Relaxed structures from a DFT study of the etch step (*O)SnF3 + HF(g) + H2O(g) → *OH + H2O(g) + SnF4(g) (HF breaking the last Sn-O back bond, with H2O as the proton's relay; once the site has reacted with 2 HF; Sn in place of the reacting Si atom; the site also has a dative bond to *OH) on α-cristobalite SiO2(101) with 4.9 single silanols per nm²

They can include metastable forms, forms that only their symmetry keeps from distorting, and reference structures, such as a clean host or a free molecule. Many lattices were held, and may come from another functional. Learned potentials proposed many of the starting structures, and made any amorphous part.

A slab (4 F, 20 H, 64 O, 31 Si and 1 Sn atoms), relaxed in r2SCAN+rVV10 with the first 40 atoms held:
120
Lattice="12.8567 0 0 -2.0524 12.6918 0 0 0 25" pbc="T T F"
H 7.08 2.814 6
H 3.353 5.987 6
H -0.375 9.16 6
H 8.755 12.333 6
H 1.73 0.184 6.474
H 10.859 3.357 6.474
H 7.132 6.53 6.474
H 3.405 9.703 6.474
O 5.86 1.102 7.332
O 2.133 4.275 7.332
O 11.262 7.448 7.332
O 7.535 10.621 7.332
Si 6.589 2.542 7.355
Si 2.862 5.715 7.355
Si -0.866 8.888 7.355
Si 8.264 12.061 7.355
Si 2.254 0.295 7.843
O 9.267 0.518 7.774
Si 11.383 3.467 7.843
O 5.539 3.691 7.774
Si 7.656 6.64 7.843
O 1.812 6.864 7.774
Si 3.929 9.813 7.843
O 10.941 10.037 7.774
O 0 2.816 7.898
O 9.129 5.989 7.898
O 5.402 9.162 7.898
O 1.675 12.335 7.898
Si 5.232 0.017 8.345
O 2.383 1.84 8.29
Si 1.505 3.19 8.345
O 11.512 5.013 8.29
Si 10.634 6.363 8.345
O 7.785 8.186 8.29
Si 6.907 9.536 8.345
O 4.058 11.358 8.29
O 7.806 2.577 8.414
O 4.078 5.75 8.414
O 0.351 8.923 8.414
O 9.481 12.096 8.414
Si 9.099 1.717 8.845
Si 5.38 4.899 8.844
Si 10.779 11.238 8.85
O 10.408 2.664 8.875
O 6.684 5.849 8.865
Si 1.647 8.063 8.856
O 2.953 9.018 8.864
O -0.773 12.193 8.866
O 5.266 0.617 9.841
O 1.584 3.844 9.823
O 10.645 7.012 9.821
O 6.981 10.177 9.818
O 8.858 1.105 10.342
O 5.203 4.337 10.345
O 1.432 7.477 10.344
O 10.552 10.681 10.344
H 5.469 11.981 10.928
O 0.224 2.144 11.222
Si 0.957 3.583 11.283
O 9.266 5.377 11.32
Si 10.041 6.799 11.302
O 5.497 8.588 11.311
Si 6.328 9.971 11.279
Si 4.705 0.446 11.351
O 5.321 11.233 11.522
O 1.947 11.694 11.495
O 3.6 1.625 11.615
O -0.106 4.743 11.628
O 9.032 8.003 11.664
Si 9.536 1.36 11.79
Si 5.739 4.582 11.85
Si -1.706 10.84 11.841
O 11.003 0.715 11.863
Si 1.977 7.649 11.863
O -0.234 10.204 11.896
O 3.462 7.022 11.973
O 9.592 2.917 12.15
O 7.19 3.917 12.071
Si 12.52 1.077 12.291
O 5.863 6.138 12.259
O 2.092 9.193 12.291
O -1.549 12.401 12.264
O 5.91 0.736 12.37
O 2.098 3.591 12.438
Si 8.732 4.276 12.38
O 11.255 6.804 12.366
Si 4.961 7.482 12.374
O 7.499 10.003 12.39
Si 1.253 10.567 12.442
Si 3.457 2.77 12.741
O 4.687 3.825 12.825
Si -0.328 5.892 12.758
O 0.986 6.826 12.845
Si 8.82 9.146 12.804
O 10.122 10.108 12.846
O 8.689 0.494 12.919
H 9.253 0.001 13.54
O -0.282 1.768 13.768
F 4.033 10.652 13.777
O 8.85 4.788 13.909
O 5.124 8.052 13.88
Sn 4.678 12.512 13.886
H 4.749 8.938 14.038
O 1.076 11.087 13.958
H 9.722 5.028 14.249
O -0.719 5.188 14.171
O 3.398 2.129 14.258
H -0.35 4.314 14.345
O 8.624 8.516 14.276
H 3.736 1.219 14.383
H 1.86 11.377 14.449
H 0.17 1.28 14.462
H 7.725 8.282 14.532
F 7.157 1.647 14.775
F 5.06 0.094 14.964
F 6.119 11.822 14.974
H 4.617 2.782 15.138
H 5.667 3.958 15.142
H 6.284 2.384 15.203
O 5.481 3.1 15.553

A slab (4 F, 20 H, 64 O, 31 Si and 1 Sn atoms), relaxed in r2SCAN+rVV10 with the first 40 atoms held:
120
Lattice="12.8567 0 0 -2.0524 12.6918 0 0 0 25" pbc="T T F"
H 7.08 2.814 6
H 3.353 5.987 6
H -0.375 9.16 6
H 8.755 12.333 6
H 1.73 0.184 6.474
H 10.859 3.357 6.474
H 7.132 6.53 6.474
H 3.405 9.703 6.474
O 5.86 1.102 7.332
O 2.133 4.275 7.332
O 11.262 7.448 7.332
O 7.535 10.621 7.332
Si 6.589 2.542 7.355
Si 2.862 5.715 7.355
Si -0.866 8.888 7.355
Si 8.264 12.061 7.355
Si 2.254 0.295 7.843
O 9.267 0.518 7.774
Si 11.383 3.467 7.843
O 5.539 3.691 7.774
Si 7.656 6.64 7.843
O 1.812 6.864 7.774
Si 3.929 9.813 7.843
O 10.941 10.037 7.774
O 0 2.816 7.898
O 9.129 5.989 7.898
O 5.402 9.162 7.898
O 1.675 12.335 7.898
Si 5.232 0.017 8.345
O 2.383 1.84 8.29
Si 1.505 3.19 8.345
O 11.512 5.013 8.29
Si 10.634 6.363 8.345
O 7.785 8.186 8.29
Si 6.907 9.536 8.345
O 4.058 11.358 8.29
O 7.806 2.577 8.414
O 4.078 5.75 8.414
O 0.351 8.923 8.414
O 9.481 12.096 8.414
Si 5.375 4.899 8.843
Si 9.098 1.712 8.855
O 10.407 2.66 8.876
O 6.682 5.849 8.864
Si 1.644 8.058 8.853
O 2.949 9.022 8.866
Si 10.779 11.237 8.852
O -0.77 12.191 8.864
O 1.608 3.859 9.811
O 10.674 7.038 9.809
O 6.9 10.211 9.804
O 5.319 0.603 9.858
O 5.172 4.322 10.332
O 1.427 7.429 10.319
O 10.561 10.686 10.348
O 8.874 1.095 10.365
H 5.619 12.012 11.123
O 0.373 2.064 11.183
Si 1.022 3.539 11.275
O 9.382 5.351 11.284
Si 10.147 6.772 11.311
Si 6.498 9.961 11.341
Si 4.801 0.427 11.375
O 5.661 8.615 11.512
O 2.191 11.639 11.584
O 3.76 1.602 11.713
O -0.092 4.63 11.662
O -0.091 10.283 11.713
O 5.495 11.25 11.713
O 11.074 0.745 11.79
Si 9.605 1.38 11.792
Si 5.787 4.562 11.808
O 3.563 7.019 11.809
Si 2.044 7.567 11.812
O 9.133 7.926 11.775
Si -1.596 10.827 11.807
O 7.258 3.899 11.876
O 9.675 2.936 12.149
O 5.937 6.106 12.22
O 7.819 10.107 12.219
Si 12.585 1.055 12.267
Si 8.768 4.275 12.32
O 11.396 6.775 12.334
O 2.093 9.1 12.264
O -1.503 12.373 12.28
O 6.118 0.656 12.392
O 2.183 3.588 12.403
Si 5.014 7.421 12.415
Si 1.345 10.513 12.428
Si 3.512 2.778 12.815
O 4.78 3.793 12.826
Si -0.235 5.817 12.765
O 1.131 6.679 12.811
Si 8.986 9.155 12.822
O 10.373 9.989 12.857
O 8.747 0.604 12.977
H 6.214 1.501 12.977
F 3.879 10.303 13.647
O -0.267 1.761 13.738
O 8.782 4.798 13.845
Sn 4.934 11.936 13.819
H 8.99 0.873 13.883
O 1.082 11.005 13.935
O 4.994 7.82 13.971
O 6.628 2.41 14.17
H 9.6 5.141 14.223
O -0.64 5.181 14.201
H 4.638 8.706 14.155
H 0.415 1.464 14.349
O 3.302 2.135 14.284
O 8.591 8.632 14.289
H 5.997 3.089 14.434
H -0.346 4.281 14.378
F 6.321 10.703 14.398
H 1.849 11.372 14.408
H 3.874 1.398 14.549
H 7.812 9.04 14.687
F 3.223 12.528 14.712
H 6.887 1.88 14.948
F 7.743 0.41 15.242

A slab (4 F, 20 H, 64 O, 31 Si and 1 Sn atoms), relaxed in r2SCAN+rVV10 with the first 40 atoms held:
120
Lattice="12.8567 0 0 -2.0524 12.6918 0 0 0 25" pbc="T T F"
H 7.08 2.814 6
H 3.353 5.987 6
H -0.375 9.16 6
H 8.755 12.333 6
H 1.73 0.184 6.474
H 10.859 3.357 6.474
H 7.132 6.53 6.474
H 3.405 9.703 6.474
O 5.86 1.102 7.332
O 2.133 4.275 7.332
O 11.262 7.448 7.332
O 7.535 10.621 7.332
Si 6.589 2.542 7.355
Si 2.862 5.715 7.355
Si -0.866 8.888 7.355
Si 8.264 12.061 7.355
Si 2.254 0.295 7.843
O 9.267 0.518 7.774
Si 11.383 3.467 7.843
O 5.539 3.691 7.774
Si 7.656 6.64 7.843
O 1.812 6.864 7.774
Si 3.929 9.813 7.843
O 10.941 10.037 7.774
O 0 2.816 7.898
O 9.129 5.989 7.898
O 5.402 9.162 7.898
O 1.675 12.335 7.898
Si 5.232 0.017 8.345
O 2.383 1.84 8.29
Si 1.505 3.19 8.345
O 11.512 5.013 8.29
Si 10.634 6.363 8.345
O 7.785 8.186 8.29
Si 6.907 9.536 8.345
O 4.058 11.358 8.29
O 7.806 2.577 8.414
O 4.078 5.75 8.414
O 0.351 8.923 8.414
O 9.481 12.096 8.414
Si 9.101 1.71 8.862
O 10.406 2.664 8.874
Si 5.378 4.898 8.852
O 6.683 5.852 8.865
Si 1.645 8.063 8.854
O 2.951 9.023 8.867
Si 10.782 11.237 8.851
O -0.77 12.194 8.864
O 5.266 0.656 9.822
O 1.588 3.828 9.824
O 10.681 7.06 9.8
O 6.862 10.21 9.803
O 1.43 7.465 10.334
O 10.584 10.674 10.346
O 8.893 1.098 10.378
O 5.217 4.335 10.356
H 5.562 12 11.105
O 0.261 2.079 11.219
O 9.341 5.396 11.234
Si 4.771 0.433 11.336
Si 0.991 3.52 11.288
Si 10.144 6.802 11.296
Si 6.539 9.991 11.365
O 5.745 8.621 11.599
O 2.272 11.614 11.556
O 3.679 1.538 11.722
O -0.083 4.656 11.668
O -0.045 10.325 11.702
Si 9.56 1.393 11.843
O 3.586 7.058 11.789
Si 2.063 7.596 11.823
O 9.133 7.938 11.789
Si -1.563 10.836 11.8
O 5.561 11.289 11.765
Si 5.775 4.538 11.866
O 11 0.703 11.95
O 7.266 3.889 11.988
O 9.706 2.976 12.085
O 7.916 10.174 12.145
O 6.151 0.707 12.235
Si 12.539 1.047 12.327
Si 8.805 4.306 12.283
O 5.895 6.076 12.313
O 11.386 6.777 12.325
O 2.124 9.118 12.32
O -1.52 12.383 12.263
H 6.367 1.634 12.426
O 2.168 3.558 12.402
Si 1.387 10.543 12.43
Si 5.019 7.437 12.459
Si 3.48 2.721 12.832
O 4.806 3.659 12.819
Si -0.227 5.845 12.76
O 1.14 6.704 12.813
Si 9.02 9.195 12.811
O 10.443 9.964 12.854
O 8.587 0.853 13.072
H 8.355 1.635 13.73
O -0.224 1.734 13.799
O 8.934 4.829 13.821
F 3.94 10.432 13.782
O 1.124 11.094 13.915
Sn 5.045 12.047 13.885
O 4.917 7.848 14.007
H 9.801 5.135 14.126
O -0.669 5.233 14.2
H 4.611 8.757 14.17
H 0.542 1.493 14.332
O 3.217 2.096 14.294
O 8.56 8.71 14.272
F 6.461 10.761 14.279
H 1.891 11.493 14.359
F 5.317 0.083 14.524
H -0.261 4.407 14.481
H 3.884 1.468 14.618
O 7.654 2.574 14.621
H 7.834 9.218 14.659
H 8.093 3.425 14.794
H 7.62 2.019 15.421
F 7.672 0.228 15.539

A slab (4 F, 20 H, 64 O, 31 Si and 1 Sn atoms), relaxed in r2SCAN+rVV10 with the first 40 atoms held:
120
Lattice="12.8567 0 0 -2.0524 12.6918 0 0 0 25" pbc="T T F"
H 7.08 2.814 6
H 3.353 5.987 6
H -0.375 9.16 6
H 8.755 12.333 6
H 1.73 0.184 6.474
H 10.859 3.357 6.474
H 7.132 6.53 6.474
H 3.405 9.703 6.474
O 5.86 1.102 7.332
O 2.133 4.275 7.332
O 11.262 7.448 7.332
O 7.535 10.621 7.332
Si 6.589 2.542 7.355
Si 2.862 5.715 7.355
Si -0.866 8.888 7.355
Si 8.264 12.061 7.355
Si 2.254 0.295 7.843
O 9.267 0.518 7.774
Si 11.383 3.467 7.843
O 5.539 3.691 7.774
Si 7.656 6.64 7.843
O 1.812 6.864 7.774
Si 3.929 9.813 7.843
O 10.941 10.037 7.774
O 0 2.816 7.898
O 9.129 5.989 7.898
O 5.402 9.162 7.898
O 1.675 12.335 7.898
Si 5.232 0.017 8.345
O 2.383 1.84 8.29
Si 1.505 3.19 8.345
O 11.512 5.013 8.29
Si 10.634 6.363 8.345
O 7.785 8.186 8.29
Si 6.907 9.536 8.345
O 4.058 11.358 8.29
O 7.806 2.577 8.414
O 4.078 5.75 8.414
O 0.351 8.923 8.414
O 9.481 12.096 8.414
Si 9.094 1.712 8.849
O 10.405 2.663 8.869
Si 5.38 4.891 8.853
O 6.68 5.854 8.865
Si 1.649 8.064 8.853
O 2.956 9.019 8.865
Si 10.785 11.235 8.859
O -0.775 12.2 8.866
O 5.249 0.761 9.767
O 10.714 7.023 9.814
O 6.847 10.189 9.838
O 1.543 3.767 9.853
O 8.818 1.106 10.329
O 1.455 7.485 10.346
O 5.236 4.299 10.35
O 10.645 10.638 10.354
O 2.009 11.572 11.121
Si 4.691 0.358 11.216
O 9.392 5.342 11.278
Si 10.179 6.754 11.305
Si 1.021 3.528 11.362
Si 6.52 9.848 11.378
O 0.226 2.13 11.458
O 5.748 8.444 11.451
O 10.952 0.583 11.738
O 3.642 1.462 11.721
O 0.026 4.739 11.732
O 9.142 7.884 11.745
Si 9.522 1.318 11.773
O 3.575 6.974 11.848
Si 2.106 7.639 11.825
Si 5.807 4.443 11.861
O -0.084 10.25 11.949
Si -1.592 10.807 11.851
O 9.76 2.897 12.037
O 7.309 3.813 11.981
H 4.886 11.583 11.969
O 5.981 0.214 12.193
O 2.279 9.196 12.226
O 5.679 11.023 12.19
H 6.665 0.893 12.284
Si 8.85 4.205 12.262
O 5.911 5.979 12.324
O 7.831 9.971 12.282
Si 1.45 10.58 12.29
O -1.566 12.36 12.279
Si 12.404 0.976 12.361
O 2.26 3.569 12.401
O 11.382 6.766 12.372
Si 5.043 7.345 12.431
Si 3.522 2.648 12.829
O 4.857 3.565 12.823
Si -0.175 5.92 12.817
O 1.128 6.874 12.863
Si 9.038 9.058 12.854
O 10.388 9.93 12.871
O 8.513 0.826 12.964
O 1.625 11.324 13.722
O 12.257 1.525 13.881
H 8.076 1.886 13.922
O 8.957 4.623 13.854
O 4.914 7.866 13.94
H 2.523 11.375 14.09
H 9.792 5.006 14.163
Sn 6.406 11.812 14.167
F 8.354 11.829 14.181
O 3.327 2.031 14.304
O -0.571 5.324 14.276
O 8.705 8.43 14.294
H 5.438 8.598 14.303
H 3.175 1.083 14.38
H 11.826 0.895 14.476
F 4.494 11.808 14.525
H 8.337 3.291 14.733
H 0.005 4.668 14.68
O 7.842 2.424 14.785
H 8.051 8.918 14.815
F 6.468 9.96 14.838
H 8.181 1.749 15.469
F 8.592 0.323 15.767

A slab (4 F, 20 H, 64 O, 31 Si and 1 Sn atoms), relaxed in r2SCAN+rVV10 with the first 40 atoms held:
120
Lattice="12.8567 0 0 -2.0524 12.6918 0 0 0 25" pbc="T T F"
H 7.08 2.814 6
H 3.353 5.987 6
H -0.375 9.16 6
H 8.755 12.333 6
H 1.73 0.184 6.474
H 10.859 3.357 6.474
H 7.132 6.53 6.474
H 3.405 9.703 6.474
O 5.86 1.102 7.332
O 2.133 4.275 7.332
O 11.262 7.448 7.332
O 7.535 10.621 7.332
Si 6.589 2.542 7.355
Si 2.862 5.715 7.355
Si -0.866 8.888 7.355
Si 8.264 12.061 7.355
Si 2.254 0.295 7.843
O 9.267 0.518 7.774
Si 11.383 3.467 7.843
O 5.539 3.691 7.774
Si 7.656 6.64 7.843
O 1.812 6.864 7.774
Si 3.929 9.813 7.843
O 10.941 10.037 7.774
O 0 2.816 7.898
O 9.129 5.989 7.898
O 5.402 9.162 7.898
O 1.675 12.335 7.898
Si 5.232 0.017 8.345
O 2.383 1.84 8.29
Si 1.505 3.19 8.345
O 11.512 5.013 8.29
Si 10.634 6.363 8.345
O 7.785 8.186 8.29
Si 6.907 9.536 8.345
O 4.058 11.358 8.29
O 7.806 2.577 8.414
O 4.078 5.75 8.414
O 0.351 8.923 8.414
O 9.481 12.096 8.414
Si 9.095 1.713 8.842
O 10.404 2.661 8.871
Si 5.379 4.894 8.858
O 6.681 5.853 8.862
Si 1.647 8.063 8.856
O 2.955 9.02 8.867
Si 10.777 11.238 8.853
O -0.771 12.187 8.864
O 5.295 0.607 9.846
O 1.598 3.869 9.803
O 10.677 7.021 9.817
O 6.923 10.199 9.816
O 8.839 1.078 10.325
O 1.435 7.488 10.349
O 10.534 10.688 10.347
O 5.239 4.333 10.367
H 5.112 11.699 10.955
O 0.319 2.127 11.215
Si 1.013 3.582 11.275
O 9.249 5.447 11.321
Si 10.096 6.825 11.304
Si 6.436 9.891 11.314
Si 4.713 0.432 11.358
O 5.614 8.515 11.352
O 1.986 11.654 11.422
O 3.623 1.6 11.635
O -0.072 4.727 11.62
Si 9.582 1.387 11.722
O 9.123 8.039 11.689
O 5.422 11.165 11.703
O 11.032 0.704 11.754
O -0.207 10.216 11.808
Si -1.676 10.867 11.826
Si 5.762 4.517 11.894
O 3.497 7.036 11.933
Si 2.002 7.645 11.861
O 9.711 2.972 11.959
O 7.247 3.885 12.082
O -1.526 12.421 12.245
Si 12.524 1.092 12.267
Si 8.793 4.26 12.299
O 5.872 6.075 12.318
O 2.111 9.189 12.31
O 5.938 0.618 12.377
O 2.175 3.632 12.391
O 11.301 6.777 12.372
Si 4.992 7.427 12.403
O 7.626 10.017 12.359
Si 1.26 10.567 12.39
Si 3.472 2.736 12.795
Si -0.28 5.864 12.756
O 1.029 6.806 12.848
Si 8.919 9.164 12.842
O 4.756 3.716 12.857
O 10.221 10.114 12.883
O 8.754 0.75 13.001
Sn 5.019 12.284 13.597
O 12.517 1.815 13.717
H 9.383 0.856 13.854
O 9.015 4.64 13.883
O 5.096 8.025 13.902
O 1.07 11.134 13.892
H 9.899 4.96 14.131
H 4.634 8.847 14.115
F 3.712 10.901 14.084
O -0.696 5.153 14.162
H 11.779 1.578 14.313
O 3.322 2.089 14.265
O 8.662 8.505 14.286
H 2.709 1.356 14.384
H -0.274 4.307 14.358
H 1.9 11.152 14.391
F 6.337 11.206 14.489
H 7.797 8.639 14.687
F 10.173 1.266 14.88
F 6.834 0.857 15.088
H 8.495 3.483 15.054
H 9.319 2.07 15.391
H 7.677 2.123 15.475
O 8.469 2.704 15.671

A slab (4 F, 20 H, 64 O, 31 Si and 1 Sn atoms), relaxed in r2SCAN+rVV10 with the first 40 atoms held:
120
Lattice="12.8567 0 0 -2.0524 12.6918 0 0 0 25" pbc="T T F"
H 7.08 2.814 6
H 3.353 5.987 6
H -0.375 9.16 6
H 8.755 12.333 6
H 1.73 0.184 6.474
H 10.859 3.357 6.474
H 7.132 6.53 6.474
H 3.405 9.703 6.474
O 5.86 1.102 7.332
O 2.133 4.275 7.332
O 11.262 7.448 7.332
O 7.535 10.621 7.332
Si 6.589 2.542 7.355
Si 2.862 5.715 7.355
Si -0.866 8.888 7.355
Si 8.264 12.061 7.355
Si 2.254 0.295 7.843
O 9.267 0.518 7.774
Si 11.383 3.467 7.843
O 5.539 3.691 7.774
Si 7.656 6.64 7.843
O 1.812 6.864 7.774
Si 3.929 9.813 7.843
O 10.941 10.037 7.774
O 0 2.816 7.898
O 9.129 5.989 7.898
O 5.402 9.162 7.898
O 1.675 12.335 7.898
Si 5.232 0.017 8.345
O 2.383 1.84 8.29
Si 1.505 3.19 8.345
O 11.512 5.013 8.29
Si 10.634 6.363 8.345
O 7.785 8.186 8.29
Si 6.907 9.536 8.345
O 4.058 11.358 8.29
O 7.806 2.577 8.414
O 4.078 5.75 8.414
O 0.351 8.923 8.414
O 9.481 12.096 8.414
Si 9.097 1.716 8.848
O 10.405 2.666 8.874
Si 5.373 4.894 8.853
O 6.682 5.846 8.864
Si 1.647 8.063 8.852
O 2.956 9.022 8.868
Si 10.777 11.236 8.853
O -0.772 12.186 8.865
O 5.295 0.604 9.848
O 1.605 3.87 9.802
O 10.695 6.997 9.83
O 6.927 10.199 9.815
O 8.864 1.115 10.348
O 1.441 7.475 10.336
O 10.536 10.672 10.345
O 5.164 4.338 10.352
H 5.012 11.516 11.005
O 0.418 2.074 11.22
Si 1.066 3.551 11.285
O 9.342 5.366 11.345
Si 10.177 6.752 11.334
O 5.739 8.416 11.335
Si 6.49 9.83 11.314
Si 4.749 0.389 11.368
O 2.037 11.603 11.412
O 11.083 0.725 11.732
O 3.652 1.534 11.69
O -0.044 4.654 11.672
O 5.413 11.035 11.745
Si 9.609 1.35 11.758
Si 5.769 4.463 11.848
O 3.557 7.013 11.841
Si 2.054 7.61 11.83
O 9.166 7.928 11.755
O -0.171 10.177 11.754
Si -1.643 10.821 11.814
O 7.258 3.826 11.858
O 9.676 2.905 12.176
Si 12.581 1.061 12.265
Si 8.753 4.221 12.298
O 5.905 6.001 12.344
O 2.157 9.15 12.296
O 7.708 9.994 12.322
O -1.507 12.368 12.256
O 5.999 0.542 12.366
O 2.251 3.619 12.375
O 11.388 6.724 12.392
Si 5.039 7.367 12.377
Si 1.289 10.518 12.365
Si 3.516 2.701 12.817
Si -0.193 5.81 12.804
O 1.118 6.757 12.827
Si 8.967 9.109 12.84
O 4.834 3.635 12.857
O 10.28 10.041 12.878
O 8.828 0.568 12.99
Sn 5.045 12.19 13.608
O -0.271 1.779 13.718
H 9.453 0.653 13.831
O 8.794 4.646 13.885
O 5.084 7.976 13.871
O 1.059 11.076 13.864
H 8.689 5.572 14.139
H 4.602 8.788 14.077
F 3.697 10.864 14.125
H 11.854 1.521 14.316
O 3.34 2.101 14.303
O -0.469 5.154 14.253
O 8.629 8.445 14.274
H -0.228 4.228 14.361
H 1.876 11.116 14.383
H 2.619 1.483 14.46
F 6.338 11.062 14.49
H 7.963 8.895 14.807
F 10.275 1.1 14.872
F 6.927 0.786 15.083
H 8.624 3.407 15.054
H 9.478 1.942 15.334
H 7.828 2.046 15.47
O 8.636 2.606 15.64

A slab (4 F, 20 H, 64 O, 31 Si and 1 Sn atoms), relaxed in r2SCAN+rVV10 with the first 40 atoms held:
120
Lattice="12.8567 0 0 -2.0524 12.6918 0 0 0 25" pbc="T T F"
H 7.08 2.814 6
H 3.353 5.987 6
H -0.375 9.16 6
H 8.755 12.333 6
H 1.73 0.184 6.474
H 10.859 3.357 6.474
H 7.132 6.53 6.474
H 3.405 9.703 6.474
O 5.86 1.102 7.332
O 2.133 4.275 7.332
O 11.262 7.448 7.332
O 7.535 10.621 7.332
Si 6.589 2.542 7.355
Si 2.862 5.715 7.355
Si -0.866 8.888 7.355
Si 8.264 12.061 7.355
Si 2.254 0.295 7.843
O 9.267 0.518 7.774
Si 11.383 3.467 7.843
O 5.539 3.691 7.774
Si 7.656 6.64 7.843
O 1.812 6.864 7.774
Si 3.929 9.813 7.843
O 10.941 10.037 7.774
O 0 2.816 7.898
O 9.129 5.989 7.898
O 5.402 9.162 7.898
O 1.675 12.335 7.898
Si 5.232 0.017 8.345
O 2.383 1.84 8.29
Si 1.505 3.19 8.345
O 11.512 5.013 8.29
Si 10.634 6.363 8.345
O 7.785 8.186 8.29
Si 6.907 9.536 8.345
O 4.058 11.358 8.29
O 7.806 2.577 8.414
O 4.078 5.75 8.414
O 0.351 8.923 8.414
O 9.481 12.096 8.414
Si 9.101 1.715 8.851
O 10.406 2.666 8.868
Si 5.377 4.894 8.857
O 6.68 5.851 8.862
Si 1.645 8.062 8.855
O 2.954 9.019 8.867
Si 10.778 11.238 8.852
O -0.771 12.187 8.863
O 1.581 3.893 9.79
O 10.668 7.018 9.817
O 6.912 10.186 9.824
O 5.309 0.595 9.852
O 1.417 7.479 10.34
O 10.535 10.688 10.346
O 8.9 1.101 10.353
O 5.207 4.335 10.362
H 5.114 11.751 10.923
O 0.217 2.173 11.15
Si 0.939 3.618 11.237
Si 4.634 0.414 11.324
O 9.132 5.527 11.314
Si 10.043 6.864 11.293
O 5.519 8.539 11.339
Si 6.376 9.896 11.309
O 1.847 11.662 11.319
O 3.575 1.623 11.558
O -0.129 4.774 11.581
O 9.12 8.129 11.638
O 5.406 11.213 11.676
Si 9.553 1.481 11.787
Si -1.727 10.899 11.841
Si 5.703 4.523 11.896
Si 1.949 7.654 11.862
O -0.28 10.206 11.918
O 11 0.822 11.995
O 9.672 3.075 11.957
O 3.434 7.032 11.973
O 7.186 3.901 12.098
O -1.532 12.465 12.19
Si 12.555 1.152 12.298
Si 8.721 4.336 12.314
O 5.803 6.083 12.319
O 2.073 9.208 12.27
O 5.773 0.548 12.439
O 2.1 3.656 12.359
O 11.224 6.786 12.386
Si 4.933 7.443 12.41
O 7.527 9.988 12.398
Si 1.223 10.584 12.369
Si 3.385 2.74 12.724
Si -0.346 5.88 12.75
O 4.685 3.699 12.841
O 0.951 6.843 12.845
Si 8.87 9.195 12.837
O 10.117 10.216 12.892
O 8.611 0.899 13.013
Sn 4.98 12.284 13.598
O -0.106 1.86 13.749
H 9.144 1.082 13.924
O 8.904 4.741 13.885
O 5.074 8.047 13.902
O 1.206 11.196 13.868
F 3.823 10.744 14.038
H 0.772 1.764 14.149
O 2.991 2.045 14.14
O -0.732 5.136 14.143
H 4.648 8.896 14.1
H 9.789 5.014 14.174
H -0.408 4.236 14.277
O 8.675 8.477 14.263
H 2.047 11.041 14.328
H 3.504 1.286 14.438
F 6.385 11.343 14.5
H 7.797 8.501 14.658
F 9.766 1.501 15.033
F 6.575 0.786 15.084
H 8.067 3.651 15.177
H 9.01 2.161 15.461
H 7.264 2.324 15.562
O 8.032 2.891 15.793

A slab (4 F, 20 H, 64 O, 31 Si and 1 Sn atoms), relaxed in r2SCAN+rVV10 with the first 40 atoms held:
120
Lattice="12.8567 0 0 -2.0524 12.6918 0 0 0 25" pbc="T T F"
H 7.08 2.814 6
H 3.353 5.987 6
H -0.375 9.16 6
H 8.755 12.333 6
H 1.73 0.184 6.474
H 10.859 3.357 6.474
H 7.132 6.53 6.474
H 3.405 9.703 6.474
O 5.86 1.102 7.332
O 2.133 4.275 7.332
O 11.262 7.448 7.332
O 7.535 10.621 7.332
Si 6.589 2.542 7.355
Si 2.862 5.715 7.355
Si -0.866 8.888 7.355
Si 8.264 12.061 7.355
Si 2.254 0.295 7.843
O 9.267 0.518 7.774
Si 11.383 3.467 7.843
O 5.539 3.691 7.774
Si 7.656 6.64 7.843
O 1.812 6.864 7.774
Si 3.929 9.813 7.843
O 10.941 10.037 7.774
O 0 2.816 7.898
O 9.129 5.989 7.898
O 5.402 9.162 7.898
O 1.675 12.335 7.898
Si 5.232 0.017 8.345
O 2.383 1.84 8.29
Si 1.505 3.19 8.345
O 11.512 5.013 8.29
Si 10.634 6.363 8.345
O 7.785 8.186 8.29
Si 6.907 9.536 8.345
O 4.058 11.358 8.29
O 7.806 2.577 8.414
O 4.078 5.75 8.414
O 0.351 8.923 8.414
O 9.481 12.096 8.414
Si 9.099 1.717 8.845
Si 5.38 4.899 8.844
Si 10.778 11.237 8.849
O 10.408 2.664 8.875
O 6.684 5.849 8.865
Si 1.647 8.062 8.856
O 2.952 9.019 8.864
O -0.774 12.193 8.866
O 5.27 0.618 9.84
O 1.586 3.84 9.825
O 10.647 7.013 9.822
O 6.976 10.181 9.817
O 8.859 1.102 10.34
O 5.204 4.335 10.345
O 1.436 7.47 10.342
O 10.551 10.675 10.341
H 5.464 11.973 10.955
O 0.239 2.141 11.237
Si 4.709 0.437 11.349
Si 0.971 3.58 11.29
O 9.284 5.365 11.318
Si 10.05 6.792 11.304
O 5.515 8.578 11.311
Si 6.339 9.963 11.282
O 5.327 11.22 11.546
O 1.951 11.685 11.481
O 3.607 1.616 11.621
O -0.094 4.737 11.639
O 9.036 7.987 11.678
O 11.016 0.702 11.842
Si 9.548 1.349 11.785
Si 5.751 4.573 11.847
Si -1.697 10.829 11.834
Si 1.989 7.643 11.859
O -0.225 10.192 11.879
O 3.474 7.016 11.965
O 9.607 2.906 12.15
O 7.204 3.905 12.054
Si 12.528 1.063 12.289
O 5.876 6.128 12.258
O 2.101 9.188 12.282
O -1.54 12.389 12.259
O 5.915 0.715 12.371
O 2.117 3.591 12.44
Si 8.744 4.264 12.374
O 11.267 6.8 12.366
Si 4.974 7.471 12.373
O 7.516 10.002 12.384
Si 1.258 10.558 12.431
Si 3.472 2.765 12.745
O 4.706 3.813 12.826
Si -0.316 5.891 12.763
O 1 6.823 12.845
Si 8.83 9.14 12.81
O 10.137 10.095 12.845
O 8.703 0.481 12.91
H 7.21 12.659 13.518
O -0.277 1.746 13.769
F 4.019 10.611 13.78
O 8.852 4.777 13.903
O 5.132 8.041 13.879
O 1.076 11.083 13.944
Sn 4.684 12.466 13.873
H 4.748 8.924 14.037
H 9.72 5.026 14.245
O -0.709 5.198 14.181
O 3.422 2.125 14.263
O 8.628 8.529 14.287
H 3.728 1.204 14.381
H -0.316 4.341 14.377
H 1.858 11.377 14.437
H 0.041 1.201 14.493
H 7.727 8.31 14.548
F 7.176 1.58 14.79
F 6.14 11.753 14.928
F 5.067 0.054 14.958
H 4.643 2.75 15.129
H 6.303 2.322 15.216
H 5.72 3.907 15.179
O 5.508 3.044 15.563
